Relaxed structures: Zn0.5625Cd0.4375Se/In0.5Ga0.5As on InP(110)

Each layer is strained to the substrate's lattice, and an alloy is one quasirandom cell.

A superlattice of the two layers (As32Cd14Ga16In16Se32Zn18), relaxed in r2SCAN:
128
Lattice="8.3226 0 0 0 11.77 0 0 0 32.997" pbc="T T T"
Se 6.354 4.41 0.885
Cd 4.149 5.927 0.924
Zn 4.164 11.733 0.937
Zn 8.321 11.724 0.942
Zn 0.002 5.953 0.987
Se 2.083 10.301 1.021
Se 6.244 10.298 0.992
Se 1.958 4.409 1.121
Se 4.038 1.44 2.923
Se 0.111 1.266 3.045
Zn 2.003 2.837 3.014
Cd 6.297 2.817 2.993
Se 4.171 7.547 3.015
Zn 2.033 8.783 3.008
Zn 6.312 8.785 2.96
Se 0.003 7.326 3.054
Se 6.349 10.233 4.924
Se 1.961 4.328 4.965
Cd 4.113 5.862 5.03
Zn 0.034 11.609 5.045
Cd 4.111 11.625 5.035
Se 6.349 4.462 5.051
Zn 0.034 5.878 5.063
Se 1.958 10.105 5.081
Se 0 1.141 7.122
Cd 2.028 2.825 7.135
Cd 6.304 2.831 7.123
Se 0.12 7.216 7.145
Se 4.046 7.426 7.134
Cd 6.305 8.784 7.135
Se 4.167 1.291 7.245
Zn 2.021 8.778 7.158
Se 6.352 4.477 9.171
Zn 0.032 5.874 9.207
Cd 4.114 5.862 9.24
Se 2.071 10.209 9.18
Zn 0.031 11.61 9.204
Zn 4.123 11.642 9.245
Se 1.954 4.347 9.282
Se 6.244 10.324 9.289
Se 0.115 1.263 11.213
Se 4.038 1.424 11.159
Zn 2.009 2.826 11.197
Cd 6.295 2.809 11.208
Se 0.015 7.336 11.193
Zn 2.043 8.783 11.198
Zn 6.316 8.79 11.206
Se 4.176 7.549 11.256
Se 1.963 4.317 13.14
Zn 0.038 5.865 13.197
Se 6.356 10.217 13.185
Zn 0.039 11.597 13.214
Se 6.355 4.454 13.27
Cd 4.115 5.836 13.254
Se 1.971 10.101 13.27
Cd 4.123 11.611 13.279
Se 0.002 1.224 15.243
Se 0.118 7.288 15.236
Cd 2.056 2.901 15.383
Cd 6.282 2.889 15.398
Se 4.057 7.383 15.394
Zn 2.059 8.832 15.392
Cd 6.284 8.84 15.447
Se 4.173 1.276 15.515
As 2.168 10.267 17.362
As 2.074 4.42 17.471
As 6.238 4.407 17.478
In 8.311 5.939 17.535
In 4.161 5.937 17.608
As 6.137 10.276 17.61
In 0.002 11.697 17.584
Ga 4.144 11.677 17.591
As 4.145 1.326 19.614
In 2.12 2.982 19.634
In 6.191 2.968 19.649
As 8.217 7.569 19.568
In 2.112 8.967 19.636
As 0.002 1.461 19.706
As 4.26 7.457 19.735
Ga 6.203 8.961 19.677
Ga 4.187 0.023 21.714
Ga 8.282 0.041 21.707
As 2.188 4.617 21.675
Ga 4.198 6.02 21.723
In 8.282 6.013 21.679
As 6.238 10.38 21.708
As 6.129 4.49 21.795
As 2.072 10.488 21.781
As 8.217 1.55 23.64
As 4.163 7.551 23.646
As 4.26 1.44 23.744
In 2.111 2.971 23.708
Ga 6.202 2.958 23.715
As 0.002 7.647 23.729
Ga 2.11 8.967 23.709
Ga 6.216 8.953 23.728
As 6.242 4.371 25.709
As 2.185 10.368 25.718
Ga 4.197 0 25.77
In 8.297 0.026 25.789
As 2.077 4.486 25.826
In 4.197 5.998 25.769
In 8.285 6.008 25.773
As 6.145 10.272 25.82
As 4.165 1.315 27.865
In 2.13 2.967 27.943
In 6.208 2.953 27.912
As 8.218 7.537 27.893
In 2.119 8.939 27.928
Ga 6.211 8.936 27.911
As 0.01 1.439 28.003
As 4.276 7.422 27.971
As 6.255 10.372 29.936
Ga 4.203 0.027 29.972
Ga 8.29 0.039 30.005
As 6.148 4.488 30.045
As 2.193 4.62 29.979
Ga 4.21 6.033 29.995
In 8.291 6.022 30.022
As 2.077 10.483 30.066
In 2.088 2.892 31.933
Ga 6.243 2.898 31.912
As 4.164 7.559 31.909
Ga 2.077 8.903 31.938
Ga 6.255 8.891 31.913
As 4.269 1.431 31.992
As 8.224 1.444 32.007
As 0.008 7.553 32.139
